Relaxed structures from a DFT study of these cases:
- an O vacancy near the interface of amorphous HfO2 on amorphous InGaZnO4
- an O vacancy with Mg in place of Hf beside it near the interface of amorphous HfO2 on amorphous InGaZnO4

They can include metastable forms and reference structures, such as a clean host or a free molecule. Learned potentials proposed many of the starting structures, and made any amorphous part.

A periodic cell (Ga20Hf39In20MgO159Zn20), relaxed in r2SCAN:
259
Lattice="11 0 0 0 11 0 0 0 26.3517" pbc="T T T"
O 7.894 1.132 0.069
O 6.007 8.455 0.157
In 1.668 9.391 0.276
O 4.299 5.767 0.41
O 5.176 0.147 0.479
Ga 0.782 4.365 0.737
O 3.385 8.337 0.67
O 10.298 5.616 0.834
Zn 5.176 2.082 1.032
In 9.582 2.11 0.973
O 0.145 7.979 1.183
O 7.616 9.853 1.549
Zn 6.867 7.479 1.639
O 7.119 5.444 1.671
In 4.84 9.618 1.839
In 1.86 1.099 1.937
In 9.639 9.5 1.947
O 0.699 10.326 1.92
O 0.636 2.833 1.974
O 1.751 5.382 2.038
Zn 7.232 0.649 2.128
Ga 8.943 5.541 2.191
In 3.577 6.634 2.163
O 3.605 2.252 2.261
O 6.565 2.461 2.373
O 8.668 7.452 2.369
O 9.174 3.712 2.637
Ga 0.615 6.827 2.573
O 9.199 0.93 2.773
O 5.246 7.782 2.844
O 3.208 10.562 2.791
Zn 6.166 4.239 2.943
Zn 2.961 3.887 2.993
O 1.991 7.866 3.163
O 5.817 10.898 3.439
O 4.513 5.006 3.478
Ga 1.724 9.682 3.592
O 10.387 5.959 3.668
Zn 4.235 1.042 3.769
In 0.02 3.857 3.805
Zn 8.16 2.458 3.878
O 10.143 9.243 4.007
O 1.189 0.603 4.16
O 1.902 3.971 4.626
O 7.467 5.917 4.608
In 8.945 7.551 4.623
In 10.163 0.296 4.682
In 5.563 7.018 4.797
Ga 6.712 10.293 4.918
O 7.082 8.541 5.045
O 6.774 3.149 5.075
O 10.099 2.645 5.217
O 3.47 6.615 5.167
O 8.128 0.509 5.33
O 2.318 9.507 5.364
O 3.701 1.888 5.468
In 3.48 4.597 5.802
Ga 7.151 4.703 5.962
Zn 5.465 2.026 6.147
In 2.045 0.54 6.151
Ga 2.867 7.978 6.189
O 5.742 10.994 6.323
O 5.461 5.33 6.457
O 9.711 7.468 6.618
O 10.999 10.627 6.572
O 4.657 8.301 6.795
Ga 10.603 3.098 6.946
Ga 7.865 0.925 7.134
Zn 0.14 8.724 7.053
O 8.295 4.8 7.396
O 0.973 1.908 7.532
O 0.002 4.801 7.517
O 1.676 7.509 7.493
Ga 4.747 9.996 7.522
O 6.583 2.132 7.736
O 9.275 2.107 7.835
Ga 9.617 6.071 7.801
Zn 5.365 6.786 7.803
O 3.014 10.563 7.825
O 3.011 4.346 7.884
O 8.528 10.56 8.155
Zn 1.605 5.716 8.299
In 10.489 0.404 8.527
O 7.083 7.112 8.669
Zn 2.165 2.692 8.779
In 7.896 3.425 8.986
O 0.405 9.491 9.033
O 5.797 10.245 8.992
In 7.53 9.037 9.139
O 4.071 2.35 9.261
Zn 5.711 1.207 9.383
Ga 4.378 4.239 9.448
O 4.4 6.157 9.372
Ga 2.266 9.752 9.396
O 10.038 6.739 9.53
O 3.758 8.735 9.845
O 6.223 4.317 10.003
O 1.849 5.792 10.282
O 7.326 1.871 10.353
O 9.322 4.076 10.367
Ga 10.705 8.319 10.403
O 2.169 0.224 10.462
In 6.255 6.424 10.548
O 10.19 0.935 10.578
O 1.338 2.827 10.602
Ga 3.118 7.135 10.638
O 9.023 9.334 10.649
Ga 4.92 9.715 11.047
O 1.539 8.302 11.098
O 6.448 8.568 11.086
O 5.177 0.526 11.213
Ga 9.731 5.734 11.196
In 3.438 1.679 11.28
O 3.693 3.948 11.259
In 8.319 0.39 11.374
Ga 1.7 4.394 11.475
Zn 0.727 0.186 11.639
In 10.259 2.765 11.724
Zn 6.852 3.107 11.845
O 7.962 6.103 11.764
O 4.435 6.577 11.965
O 10.249 7.42 12.125
O 10.946 4.721 12.354
In 8.314 8.452 12.5
O 4.093 9.257 12.651
O 8.371 2.142 12.83
Ga 4.128 4.924 12.818
O 0.04 9.792 12.771
Ga 0.988 8.203 12.939
O 0.44 1.628 13.114
O 5.861 4.193 13.1
O 7.945 10.494 13.178
O 3.227 0.994 13.289
O 2.296 3.959 13.322
Zn 5.282 7.971 13.361
Zn 7.243 5.754 13.523
O 1.828 6.698 13.575
O 7.062 7.628 13.871
Zn 3.435 10.2 14.174
Zn 10.848 10.956 14.192
Hf 2.055 2.181 14.318
Mg 0.79 5.14 14.256
O 4.241 5.561 14.603
Hf 7.863 0.998 14.669
O 1.832 8.924 14.792
O 6.171 2.256 15.138
O 7.305 5.005 15.272
Hf 2.913 7.116 15.292
O 4.633 8.152 15.252
Hf 5.454 4.138 15.375
O 9.473 0.157 15.469
O 10.356 5.842 15.53
O 1.158 0.422 15.637
O 9.039 2.587 15.612
O 3.611 2.817 15.716
O 0.821 2.97 15.708
O 6.584 10.871 15.876
O 1.908 5.426 16.024
O 4.006 10.614 16.002
Hf 9.033 4.496 16.157
Hf 4.995 1.238 16.484
Hf 10.555 1.537 16.701
Hf 5.689 9.149 16.661
Hf 1.143 9.659 16.772
O 7.365 8.068 16.962
O 2.201 7.812 17.132
O 10.613 8.177 17.067
Hf 2.053 3.552 17.32
O 5.493 4.475 17.336
Hf 0.494 6.321 17.302
O 10.803 4.253 17.52
O 10.564 10.678 17.799
O 8.223 4.877 17.885
O 4.921 7.525 17.883
O 6.018 1.602 18.124
Hf 8.929 8.788 18.131
O 1.113 1.984 18.238
Hf 6.582 6.283 18.192
O 2.33 10.297 18.214
O 9.363 2.038 18.28
O 3.553 2.431 18.264
O 5.144 10.016 18.519
O 2.048 5.209 18.574
O 7.969 10.469 18.599
Hf 3.484 8.596 19.025
Hf 5.261 3.34 19.193
O 10.542 6.151 19.217
Hf 9.806 3.859 19.281
O 8.014 7.307 19.252
Hf 9.613 0.472 19.59
Hf 2.578 0.926 19.571
O 5.717 5.464 19.742
O 1.631 7.891 19.734
Hf 6.299 0.281 19.782
O 9.948 8.968 19.943
O 6.859 2.697 20.239
Hf 1.317 5.87 20.339
O 4.575 1.353 20.351
O 0.503 0.256 20.502
O 8.577 4.87 20.459
O 2.988 10.064 20.574
O 9.707 2.263 20.713
O 0.393 4.087 20.659
O 4.216 7.72 20.68
O 4.154 3.898 20.8
Hf 9.206 6.762 20.874
O 8.088 0.239 20.95
Hf 0.722 9.233 21.041
O 2.247 2.057 21.283
O 5.967 9.973 21.473
Hf 4.602 5.816 21.608
O 0.086 7.066 21.728
Hf 7.557 3.7 21.819
Hf 0.366 2.29 21.853
O 7.929 7.884 21.917
O 2.484 6.001 21.959
Hf 4.108 2.407 22.307
O 6.436 5.311 22.294
Hf 4.133 9.31 22.257
Hf 7.866 9.844 22.42
O 2.031 8.769 22.58
O 10.071 9.623 22.55
O 4.015 0.315 22.841
O 8.854 5.56 22.816
O 6.147 2.535 22.91
O 5.023 7.468 23.101
O 8.765 2.867 23.241
O 4.082 4.356 23.209
O 0.58 0.86 23.432
Hf 1.482 7.031 23.43
O 0.409 3.45 23.505
Hf 7.202 6.784 23.584
O 8.497 0.148 24.03
O 7.178 8.832 24.135
O 3.208 2.19 24.289
Hf 9.657 4.456 24.343
Hf 10.382 10.451 24.384
O 3.926 9.355 24.509
O 6.103 0.374 24.582
Hf 7.332 2.03 24.558
O 0.049 6.075 24.559
O 2.896 6.42 24.684
Hf 4.106 0.321 24.883
O 5.844 5.927 24.9
O 0.593 8.676 24.907
Hf 1.162 2.108 24.991
Hf 3.909 4.399 25.174
O 8.476 6.459 25.205
Hf 4.529 7.494 25.31
O 8.105 3.734 25.483
O 5.455 3.14 25.776
Hf 7.245 10.08 25.818
O 10.802 0.799 25.926
O 10.652 3.336 25.919
Hf 10.133 7.317 25.864
O 9.269 9.283 25.908
O 2.167 3.75 26.015
O 2.367 0.453 26.145
Zn 6.699 4.816 26.259

A periodic cell (Ga20Hf39In20MgO159Zn20), relaxed in r2SCAN:
259
Lattice="11 0 0 0 11 0 0 0 26.3517" pbc="T T T"
O 7.898 1.101 0.035
O 6.03 8.416 0.145
In 1.694 9.344 0.274
O 5.188 0.103 0.446
O 4.343 5.715 0.42
Ga 0.802 4.343 0.716
O 3.413 8.288 0.659
O 10.309 5.586 0.836
In 9.577 2.101 0.944
Zn 5.197 2.041 1.009
O 0.164 7.953 1.163
O 7.62 9.834 1.53
Zn 6.885 7.441 1.635
O 7.125 5.405 1.692
In 4.861 9.581 1.82
In 1.86 1.071 1.903
In 9.652 9.501 1.921
O 0.708 10.301 1.886
O 0.66 2.82 1.956
O 1.77 5.361 2.017
Zn 7.25 0.627 2.113
O 3.616 2.21 2.22
Ga 8.953 5.513 2.195
In 3.603 6.591 2.179
O 6.589 2.433 2.34
O 8.694 7.436 2.334
O 9.189 3.679 2.629
Ga 0.63 6.801 2.55
O 9.23 0.886 2.72
O 3.212 10.523 2.74
O 5.273 7.754 2.838
Zn 2.959 3.827 2.973
Zn 6.17 4.193 2.982
O 1.998 7.848 3.142
O 5.818 10.872 3.417
O 4.494 4.943 3.498
Ga 1.729 9.663 3.569
Zn 4.22 0.99 3.736
O 10.401 5.94 3.652
In 0.044 3.841 3.787
Zn 8.179 2.434 3.883
O 10.177 9.238 3.978
O 1.206 0.592 4.119
In 10.183 0.296 4.65
O 1.922 3.968 4.619
O 7.495 5.949 4.59
In 8.986 7.553 4.598
In 5.615 7.085 4.822
Ga 6.741 10.32 4.894
O 6.746 3.198 5.01
O 7.14 8.577 5.03
O 3.515 6.677 5.116
O 10.108 2.642 5.192
O 8.136 0.573 5.268
O 2.363 9.524 5.33
O 3.708 1.815 5.429
In 3.513 4.669 5.743
Ga 7.162 4.727 5.931
In 2.053 0.532 6.133
Zn 5.448 2.051 6.112
Ga 2.911 8.012 6.178
O 5.812 0.011 6.333
O 5.491 5.392 6.438
O 0.014 10.631 6.53
O 9.734 7.474 6.591
O 4.708 8.318 6.793
Ga 10.601 3.104 6.926
Zn 0.16 8.733 7.028
Ga 7.833 0.934 7.098
O 8.305 4.81 7.359
O 1.702 7.523 7.449
O 0.976 1.914 7.499
O 0.013 4.81 7.486
Ga 4.774 10.019 7.522
O 6.571 2.177 7.687
O 9.261 2.115 7.797
O 3.049 4.369 7.832
Ga 9.627 6.077 7.774
Zn 5.417 6.805 7.833
O 3.031 10.546 7.816
O 8.531 10.553 8.072
Zn 1.628 5.728 8.241
In 10.476 0.42 8.483
Zn 2.186 2.702 8.731
O 7.12 7.098 8.723
In 7.871 3.447 8.951
O 0.417 9.527 8.984
O 5.83 10.273 8.986
In 7.542 9.048 9.109
O 4.085 2.377 9.241
Zn 5.699 1.224 9.37
Ga 4.385 4.269 9.435
O 4.443 6.179 9.381
Ga 2.283 9.753 9.421
O 10.03 6.787 9.486
O 3.808 8.76 9.86
O 6.223 4.329 10.038
O 1.872 5.846 10.207
O 7.294 1.91 10.312
O 9.3 4.133 10.284
Ga 10.71 8.367 10.342
O 2.188 0.253 10.442
O 10.171 1.002 10.525
O 1.33 2.833 10.538
In 6.301 6.409 10.638
Ga 3.168 7.142 10.613
O 9.034 9.41 10.591
O 1.564 8.357 11.015
Ga 9.703 5.788 11.133
O 6.479 8.578 11.091
Ga 4.947 9.724 11.087
O 5.167 0.541 11.217
O 3.64 3.987 11.213
In 8.305 0.466 11.331
In 3.443 1.716 11.268
Ga 1.688 4.423 11.368
Zn 0.72 0.303 11.587
In 10.202 2.837 11.678
Zn 6.792 3.154 11.857
O 7.997 6.101 11.877
O 4.464 6.571 11.983
O 10.26 7.498 12.058
O 10.969 4.783 12.186
In 8.317 8.551 12.43
O 4.179 9.241 12.703
O 0.069 9.865 12.698
O 8.33 2.201 12.794
Ga 4.077 4.913 12.819
Ga 0.989 8.269 12.85
O 0.357 1.693 13.089
O 5.646 3.976 13.149
O 7.905 10.562 13.117
O 3.131 1.023 13.272
O 2.225 4.011 13.282
Zn 5.371 7.905 13.404
O 1.821 6.76 13.469
Zn 8.084 6.08 13.901
O 7.194 7.773 13.932
Mg 0.657 5.268 14.087
Zn 3.457 10.242 14.145
Zn 10.798 10.992 14.128
Hf 1.984 2.26 14.276
Hf 7.781 0.992 14.645
O 4.144 5.565 14.617
O 9.828 5.601 14.733
O 1.812 8.947 14.769
O 6.104 2.241 15.172
Hf 2.877 7.145 15.212
Hf 5.476 4.172 15.293
O 4.651 8.132 15.256
O 9.416 0.122 15.412
O 7.234 5.064 15.362
O 1.105 0.429 15.608
O 8.947 2.535 15.605
O 3.473 2.827 15.717
O 0.72 2.962 15.719
O 6.537 10.854 15.849
O 1.658 5.631 15.987
O 3.948 10.616 15.997
Hf 9.056 4.432 16.121
Hf 4.894 1.265 16.49
Hf 10.489 1.473 16.634
Hf 5.713 9.131 16.643
Hf 1.179 9.695 16.725
O 7.397 8.058 16.945
O 2.358 7.905 17.124
O 10.679 8.123 17.073
Hf 1.999 3.529 17.286
O 5.429 4.407 17.332
O 10.78 4.514 17.409
Hf 0.793 6.508 17.653
O 10.54 10.658 17.773
O 8.225 4.837 17.889
O 4.974 7.497 17.898
O 5.976 1.558 18.108
Hf 8.94 8.75 18.123
O 1.044 2.053 18.242
O 9.375 2.088 18.227
O 3.515 2.363 18.222
Hf 6.604 6.21 18.162
O 2.304 10.319 18.213
O 5.132 9.985 18.516
O 2.129 5.148 18.633
O 7.981 10.44 18.599
Hf 3.527 8.572 18.986
Hf 5.22 3.311 19.151
Hf 9.827 3.928 19.217
O 8.04 7.252 19.228
O 10.581 6.065 19.335
Hf 9.586 0.519 19.548
Hf 2.558 0.902 19.574
O 1.599 7.729 19.576
O 5.747 5.402 19.734
Hf 6.286 0.273 19.771
O 9.977 8.827 19.934
O 6.811 2.606 20.207
O 4.525 1.297 20.337
O 0.443 0.222 20.483
O 8.59 4.834 20.46
Hf 1.373 5.751 20.48
O 2.922 9.993 20.551
O 9.657 2.289 20.682
O 0.425 4.016 20.665
O 4.192 7.671 20.66
O 4.117 3.87 20.779
O 8.098 0.216 20.935
Hf 9.228 6.741 20.886
Hf 0.717 9.181 21.011
O 2.216 2.006 21.291
O 5.96 9.949 21.456
Hf 4.649 5.769 21.603
Hf 0.324 2.234 21.842
Hf 7.569 3.606 21.754
O 0.149 7.014 21.75
O 7.918 7.864 21.894
O 2.541 5.982 22.043
Hf 4.125 9.259 22.239
Hf 4.097 2.366 22.292
O 6.482 5.243 22.28
Hf 7.853 9.817 22.402
O 10.102 9.578 22.52
O 2.03 8.739 22.554
O 4 0.262 22.817
O 8.908 5.585 22.81
O 6.142 2.475 22.868
O 5.048 7.421 23.073
O 8.751 2.846 23.229
O 4.12 4.312 23.202
O 0.578 0.821 23.415
O 0.398 3.409 23.483
Hf 1.495 7.034 23.487
Hf 7.223 6.744 23.566
O 8.508 0.107 24.002
O 7.191 8.792 24.123
O 3.216 2.147 24.268
Hf 9.657 4.434 24.33
Hf 10.386 10.416 24.366
O 6.108 0.335 24.548
Hf 7.309 2.016 24.549
O 3.936 9.3 24.483
O 0.065 6.039 24.579
O 2.917 6.385 24.714
Hf 4.108 0.274 24.858
O 5.86 5.884 24.884
O 0.61 8.636 24.897
Hf 1.166 2.077 24.969
Hf 3.935 4.366 25.167
O 8.479 6.413 25.205
Hf 4.559 7.455 25.309
O 8.119 3.703 25.485
O 5.485 3.087 25.738
Hf 7.253 10.054 25.799
O 10.803 0.778 25.899
O 10.667 3.318 25.901
Hf 10.131 7.282 25.87
O 9.281 9.253 25.894
O 2.185 3.716 25.991
O 2.371 0.407 26.111
Zn 6.717 4.796 26.269

A periodic cell (Ga20Hf39In20MgO159Zn20, charge -1, net moment 1 μB), relaxed in r2SCAN:
259
Lattice="11 0 0 0 11 0 0 0 26.3517" pbc="T T T"
O 7.913 1.121 0.035
O 6.024 8.441 0.123
In 1.682 9.377 0.264
O 4.309 5.754 0.365
O 5.184 0.133 0.451
O 3.403 8.322 0.634
Ga 0.79 4.346 0.724
O 10.3 5.589 0.793
Zn 5.186 2.07 1.023
In 9.594 2.092 0.967
O 0.167 7.954 1.161
O 7.623 9.85 1.521
O 7.137 5.429 1.642
Zn 6.878 7.459 1.615
In 4.856 9.606 1.817
In 1.867 1.087 1.937
O 0.633 2.81 1.944
In 9.648 9.487 1.933
O 0.706 10.31 1.893
O 1.763 5.365 2.017
Zn 7.248 0.636 2.133
In 3.594 6.616 2.125
Ga 8.959 5.525 2.167
O 3.616 2.24 2.251
O 6.589 2.445 2.338
O 8.684 7.443 2.325
O 9.186 3.693 2.617
Ga 0.639 6.814 2.563
O 9.217 0.897 2.748
O 5.261 7.775 2.809
O 3.215 10.539 2.763
Zn 6.212 4.219 2.948
Zn 3.013 3.881 3.018
O 2.019 7.853 3.136
O 4.555 5.035 3.413
O 5.825 10.875 3.426
O 10.396 5.948 3.639
Ga 1.735 9.663 3.581
Zn 4.237 1.011 3.757
In 0.038 3.841 3.789
Zn 8.197 2.438 3.889
O 10.158 9.215 3.986
O 1.197 0.575 4.136
O 1.917 3.95 4.619
O 7.486 5.883 4.563
In 8.952 7.529 4.603
In 10.172 0.268 4.669
In 5.559 6.971 4.756
Ga 6.721 10.265 4.905
O 6.775 3.139 5.042
O 7.083 8.509 5.017
O 10.101 2.625 5.194
O 3.467 6.578 5.17
O 8.135 0.495 5.3
O 2.316 9.478 5.356
O 3.698 1.823 5.457
In 3.475 4.568 5.846
Ga 7.164 4.689 5.939
In 2.045 0.517 6.143
Zn 5.456 2.029 6.129
Ga 2.877 7.952 6.187
O 5.792 10.98 6.336
O 5.482 5.33 6.441
O 9.719 7.456 6.601
O 0.003 10.607 6.556
O 4.66 8.295 6.79
Ga 10.601 3.081 6.929
Zn 0.154 8.707 7.037
Ga 7.839 0.903 7.108
O 8.302 4.789 7.377
O 0.968 1.891 7.528
O 0.006 4.786 7.504
O 1.686 7.496 7.5
Ga 4.755 9.988 7.515
O 6.575 2.134 7.719
O 9.265 2.092 7.81
Ga 9.623 6.059 7.783
Zn 5.383 6.779 7.785
O 3.022 10.553 7.823
O 3.006 4.325 7.927
O 8.522 10.548 8.134
Zn 1.597 5.702 8.303
In 10.478 0.394 8.507
O 7.1 7.095 8.663
Zn 2.163 2.657 8.787
In 7.898 3.416 8.962
O 0.41 9.488 9.024
O 5.795 10.23 8.999
In 7.537 9.025 9.125
O 4.076 2.325 9.273
Zn 5.721 1.195 9.371
Ga 4.379 4.223 9.447
O 4.415 6.147 9.364
Ga 2.273 9.74 9.387
O 10.05 6.72 9.52
O 3.766 8.722 9.841
O 6.227 4.299 10.013
O 7.335 1.865 10.332
O 1.853 5.778 10.288
O 9.319 4.064 10.36
Ga 10.71 8.305 10.378
O 2.198 0.199 10.48
In 6.266 6.411 10.535
O 10.185 0.917 10.572
O 1.332 2.804 10.609
Ga 3.13 7.118 10.62
O 9.03 9.316 10.638
Ga 4.932 9.704 11.033
O 1.542 8.287 11.078
O 6.457 8.551 11.085
O 5.215 0.512 11.226
Ga 9.739 5.719 11.184
In 3.469 1.655 11.286
O 3.695 3.933 11.26
In 8.303 0.373 11.356
Ga 1.704 4.373 11.469
Zn 0.723 0.173 11.617
In 10.257 2.748 11.709
Zn 6.856 3.11 11.818
O 7.972 6.093 11.76
O 4.441 6.568 11.961
O 10.259 7.406 12.116
O 10.947 4.705 12.351
In 8.322 8.438 12.487
O 4.101 9.251 12.641
O 8.364 2.133 12.821
Ga 4.134 4.918 12.808
O 0.058 9.778 12.767
Ga 0.986 8.182 12.908
O 0.444 1.613 13.11
O 5.865 4.184 13.1
O 7.963 10.482 13.173
O 3.255 0.992 13.304
O 2.297 3.952 13.32
Zn 5.294 7.964 13.341
Zn 7.247 5.746 13.514
O 1.831 6.696 13.573
O 7.071 7.621 13.868
Mg 0.794 5.135 14.24
Zn 3.441 10.187 14.166
Zn 10.853 10.942 14.181
Hf 2.053 2.172 14.299
Hf 7.87 0.991 14.648
O 4.244 5.552 14.597
O 1.85 8.919 14.799
O 6.179 2.246 15.127
O 4.643 8.143 15.238
O 7.309 4.999 15.267
Hf 2.922 7.11 15.283
Hf 5.457 4.127 15.358
O 9.478 0.15 15.459
O 10.363 5.834 15.517
O 1.164 0.411 15.629
O 9.052 2.58 15.595
O 3.619 2.813 15.708
O 0.833 2.957 15.704
O 6.59 10.861 15.858
O 1.914 5.416 16.012
O 4.017 10.601 15.998
Hf 9.039 4.487 16.14
Hf 5.001 1.229 16.47
Hf 5.7 9.141 16.642
Hf 10.564 1.525 16.685
Hf 1.156 9.647 16.757
O 7.376 8.057 16.945
O 10.624 8.165 17.05
O 2.213 7.797 17.128
Hf 2.067 3.539 17.306
O 5.502 4.463 17.323
Hf 0.503 6.309 17.287
O 10.812 4.244 17.505
O 10.573 10.667 17.784
O 8.232 4.862 17.869
O 4.932 7.513 17.865
O 6.029 1.589 18.107
Hf 8.94 8.777 18.114
O 1.123 1.976 18.23
O 3.564 2.415 18.248
Hf 6.593 6.271 18.173
O 2.341 10.288 18.2
O 9.37 2.024 18.264
O 5.158 10.001 18.506
O 2.06 5.196 18.56
O 7.979 10.457 18.581
Hf 3.495 8.585 19.007
Hf 5.274 3.329 19.177
O 10.552 6.142 19.2
O 8.027 7.294 19.233
Hf 9.818 3.843 19.264
Hf 9.626 0.458 19.574
Hf 2.589 0.915 19.556
O 5.729 5.456 19.724
O 1.641 7.882 19.72
Hf 6.31 0.269 19.765
O 9.958 8.965 19.922
O 6.874 2.69 20.22
O 4.589 1.342 20.334
Hf 1.329 5.86 20.323
O 8.586 4.854 20.435
O 0.518 0.243 20.483
O 0.402 4.08 20.642
O 3.003 10.054 20.555
O 9.723 2.249 20.695
O 4.226 7.707 20.66
O 4.165 3.887 20.779
O 8.099 0.229 20.931
Hf 9.217 6.742 20.857
Hf 0.731 9.223 21.026
O 2.259 2.048 21.265
O 5.98 9.959 21.452
Hf 4.614 5.805 21.591
O 0.096 7.055 21.708
Hf 0.378 2.281 21.841
Hf 7.573 3.689 21.805
O 2.495 5.992 21.939
O 7.944 7.87 21.893
Hf 4.146 9.301 22.24
Hf 4.122 2.396 22.289
O 6.45 5.299 22.271
Hf 7.881 9.829 22.399
O 10.087 9.609 22.526
O 2.043 8.76 22.559
O 4.029 0.306 22.819
O 8.868 5.54 22.787
O 6.161 2.524 22.885
O 5.036 7.456 23.075
O 8.785 2.851 23.221
O 4.096 4.346 23.186
O 0.591 0.847 23.409
Hf 1.491 7.024 23.415
O 0.425 3.441 23.486
Hf 7.219 6.77 23.564
O 8.512 0.132 24.002
O 7.192 8.819 24.108
O 3.22 2.179 24.265
Hf 9.668 4.447 24.333
Hf 10.395 10.435 24.368
Hf 7.35 2.016 24.539
O 0.061 6.063 24.536
O 3.944 9.345 24.478
O 6.116 0.363 24.555
O 2.909 6.409 24.653
Hf 4.117 0.311 24.866
O 5.865 5.917 24.873
O 0.607 8.661 24.886
Hf 1.171 2.088 24.977
Hf 3.912 4.383 25.152
O 8.496 6.446 25.169
Hf 4.546 7.481 25.283
O 8.101 3.732 25.447
O 5.456 3.125 25.755
Hf 10.147 7.304 25.849
Hf 7.257 10.071 25.798
O 10.812 0.777 25.899
O 10.656 3.312 25.893
O 9.279 9.266 25.881
O 2.169 3.738 25.987
O 2.378 0.445 26.117
Zn 6.692 4.795 26.246
